Relaxed surfaces of NbO2 (P21/c)

Miller indices refer to the conventional cell with roughly a = 7.7 Å, b = 4.9 Å, c = 5.7 Å, beta = 97.6°. A slab's termination, or an adsorbate's site, needn't be the most stable one. Unless it was free, the lattice is the bulk crystal's, which may come from another functional.

A (10-1) slab (18 Nb and 36 O atoms), relaxed in r2SCAN+rVV10:
54
Lattice="4.854 0 0 0 8.9463 0 0 0 29.0623" pbc="T T F"
O 2.176 5.91 7.208
O 1.728 2.996 7.44
O 1.697 8.845 7.452
Nb 2.256 1.448 8.337
Nb 2.355 7.285 8.548
Nb 2.321 4.559 8.591
O 3.511 2.939 9.228
O 3.52 8.914 9.228
O 3.609 5.922 9.374
O 1.052 1.459 9.773
O 0.942 4.455 9.905
O 0.981 7.397 9.9
Nb 4.756 0.127 10.839
Nb 4.704 2.748 10.83
Nb 4.806 5.975 11.013
O 3.797 4.477 11.807
O 3.75 7.393 11.829
O 3.591 1.406 11.876
O 1.27 2.989 12.231
O 1.392 5.954 12.339
O 1.292 8.883 12.34
Nb 2.408 4.274 13.277
Nb 2.322 7.518 13.317
Nb 2.267 1.618 13.391
O 3.336 5.999 14.219
O 3.354 8.904 14.296
O 3.486 2.894 14.357
O 1.059 4.535 14.705
O 0.909 1.429 14.843
O 0.927 7.471 14.766
Nb 4.694 5.81 15.672
Nb 4.75 8.857 15.745
Nb 4.835 3.155 15.786
O 3.819 1.475 16.723
O 3.719 7.491 16.722
O 3.697 4.44 16.831
O 1.323 0.036 17.234
O 1.164 6.023 17.186
O 1.37 2.951 17.255
Nb 2.379 1.454 18.049
Nb 2.277 4.681 18.233
Nb 2.329 7.302 18.224
O 3.408 0.032 19.162
O 3.369 2.973 19.157
O 3.479 5.97 19.29
O 1.182 1.506 19.688
O 1.084 4.489 19.835
O 1.093 7.461 19.834
Nb 4.782 0.143 20.514
Nb 4.748 2.869 20.471
Nb 4.683 5.98 20.725
O 4.155 4.432 21.623
O 4.124 7.53 21.61
O 4.603 1.519 21.854

A (001) slab (12 Nb and 24 O atoms), relaxed in r2SCAN+rVV10:
36
Lattice="4.854 0 0 0 7.6883 0 0 0 25.5376" pbc="T T F"
O 1.845 4.452 7.498
O 3.453 7.375 7.452
O 3.763 2.52 8.007
Nb 2.416 5.964 8.219
Nb 4.362 0.9 8.729
O 0.848 6.774 8.86
Nb 2.557 3.132 9.409
O 1.15 1.629 9.462
O 3.526 5.069 9.464
O 3.672 7.606 10.298
O 1.154 4.233 10.496
Nb 0.138 5.995 10.678
Nb 2.397 1.242 11.205
O 3.58 2.91 11.151
O 1.382 7.088 11.596
Nb 0.076 3.816 12.186
O 3.791 5.536 12.206
O 1.091 2.018 12.502
O 3.518 0.632 13.035
O 1.364 4.803 13.331
Nb 2.503 6.522 13.352
O 3.809 3.25 13.942
Nb 4.824 1.408 14.333
O 1.153 7.428 14.387
Nb 2.565 4.344 14.86
O 3.581 6.105 15.042
O 1.245 2.732 15.24
O 3.577 1.021 16.075
O 1.099 5.269 16.073
Nb 0.13 7.206 16.128
O 3.275 3.565 16.677
Nb 1.935 1.75 16.808
Nb 4.843 4.375 17.319
O 1.336 0.13 17.531
O 4.272 5.886 18.04
O 1.026 2.963 18.085

A (100) slab (12 Nb and 24 O atoms), relaxed in r2SCAN+rVV10 with the first 12 atoms held:
36
Lattice="4.854 0 0 0 5.7069 0 0 0 28.8084" pbc="T T F"
O 1.447 1.779 12.333
O 0.98 4.633 12.333
Nb 0.058 0.665 13.242
Nb 2.369 3.519 13.242
O 3.752 2.201 13.798
O 3.529 5.054 13.798
O 1.102 0.446 15.01
O 1.325 3.3 15.01
Nb 4.796 1.981 15.566
Nb 2.485 4.835 15.566
O 3.407 0.867 16.476
O 3.874 3.721 16.476
O 1.087 1.473 7.362
O 1.34 4.326 7.362
Nb 2.22 0.319 8.231
Nb 0.208 3.172 8.231
O 3.519 1.847 8.626
O 3.762 4.701 8.626
O 1.28 0.208 9.993
O 1.147 3.061 9.993
Nb 2.558 1.69 10.504
Nb 4.723 4.544 10.504
O 3.86 0.614 11.407
O 3.421 3.468 11.407
O 0.994 2.032 17.401
O 1.433 4.886 17.401
Nb 2.296 0.956 18.305
Nb 0.131 3.81 18.305
O 3.574 2.439 18.815
O 3.707 5.292 18.815
O 1.335 0.8 20.182
O 1.092 3.653 20.182
Nb 2.635 2.328 20.577
Nb 4.647 5.182 20.577
O 3.767 1.174 21.446
O 3.514 4.027 21.446

A (010) slab (18 Nb and 36 O atoms), relaxed in r2SCAN+rVV10 with the first 24 atoms held:
54
Lattice="5.7069 0 0 -1.02 7.6204 0 0 0 29.1195" pbc="T T F"
O -0.054 1.739 11.899
O 3.077 6.898 11.884
O 1.466 4.416 12.021
O 4.32 4.416 12.244
O 2.799 1.739 12.366
O 0.223 6.898 12.382
Nb 2.853 0 13.346
Nb 4.539 2.648 13.288
Nb 0.148 4.972 13.405
O 4.464 0.722 14.311
O 1.887 5.882 14.326
O 0.367 3.204 14.448
O 3.221 3.204 14.671
O 1.61 0.722 14.809
O 4.741 5.882 14.793
Nb 3.001 4.972 15.715
Nb 0 0 15.773
Nb 1.685 2.648 15.832
O 3.077 6.898 16.738
O -0.054 1.739 16.753
O 1.466 4.416 16.875
O 4.32 4.416 17.098
O 2.799 1.739 17.22
O 0.223 6.898 17.236
O -0.501 3.895 7.16
O 3.096 1.598 7.535
O 0.486 6.72 7.587
Nb 4.583 2.604 8.463
Nb 2.74 0.099 8.577
Nb 0.229 4.985 8.582
O 2.068 5.749 9.246
O 4.625 0.639 9.341
O 0.569 3.112 9.4
O 3.355 3.199 9.821
O 4.828 5.806 9.917
O 1.686 0.716 10.004
Nb 3.013 4.949 10.849
Nb 1.728 2.68 10.976
Nb 4.652 7.583 10.968
Nb 4.582 2.68 18.144
Nb 1.798 7.583 18.151
Nb 0.16 4.949 18.27
O 4.54 0.716 19.115
O 1.974 5.806 19.203
O 0.502 3.199 19.299
O 3.422 3.112 19.719
O 1.771 0.639 19.779
O 4.922 5.749 19.873
Nb 5.594 0.099 20.542
Nb 3.082 4.985 20.538
Nb 1.73 2.604 20.657
O 3.339 6.72 21.532
O 0.243 1.598 21.584
O 2.352 3.895 21.96

A (11-1) slab (18 Nb and 36 O atoms), relaxed in r2SCAN+rVV10:
54
Lattice="7.492 0 0 3.5701 8.2031 0 0 0 24.7143" pbc="T T F"
O 7.458 0.019 7.639
O 9.855 5.441 7.609
O 1.236 2.672 7.657
O 3.778 3.248 8.675
O 8.491 7.699 8.658
O 2.515 0.529 8.762
O 6.185 2.187 8.785
Nb 1.851 4.038 8.799
O 7.525 4.855 8.784
O 4.726 6.046 8.768
Nb 10.372 6.835 8.757
Nb 0.602 1.326 8.851
Nb 6.631 6.668 8.939
Nb 4.344 1.365 9.034
Nb 5.615 4.221 9.061
O 1.232 2.716 10.29
O 2.387 5.485 10.264
O 11.035 8.181 10.276
O 6.727 6.795 10.822
O 4.329 1.399 10.894
O 5.578 4.128 10.944
Nb 2.457 5.631 12.342
O 9.08 7.5 12.348
Nb 7.213 8.118 12.326
O 1.865 0.861 12.35
O 6.825 1.958 12.355
Nb 1.202 2.737 12.357
Nb 4.948 2.737 12.357
O 3.071 3.517 12.36
O 8.031 4.614 12.364
Nb 6.253 5.56 12.388
O 4.387 6.178 12.366
Nb 3.517 8.047 12.372
O 4.318 1.347 13.77
O 5.567 4.076 13.821
O 6.739 6.883 13.892
O 8.664 2.759 14.424
O 2.432 5.497 14.439
O 3.588 8.193 14.45
Nb 4.281 1.254 15.653
Nb 5.552 4.11 15.68
Nb 6.836 7.01 15.775
O 2.371 0.62 15.93
Nb 8.046 1.437 15.916
O 3.711 3.288 15.929
Nb 9.295 4.149 15.863
O 8.74 7.632 15.946
O 6.119 2.227 16.039
O 7.381 4.946 15.952
Nb 3.094 6.843 15.957
O 4.975 5.979 16.057
O 0.041 0.034 17.105
O 8.66 2.802 17.057
O 2.439 5.456 17.075
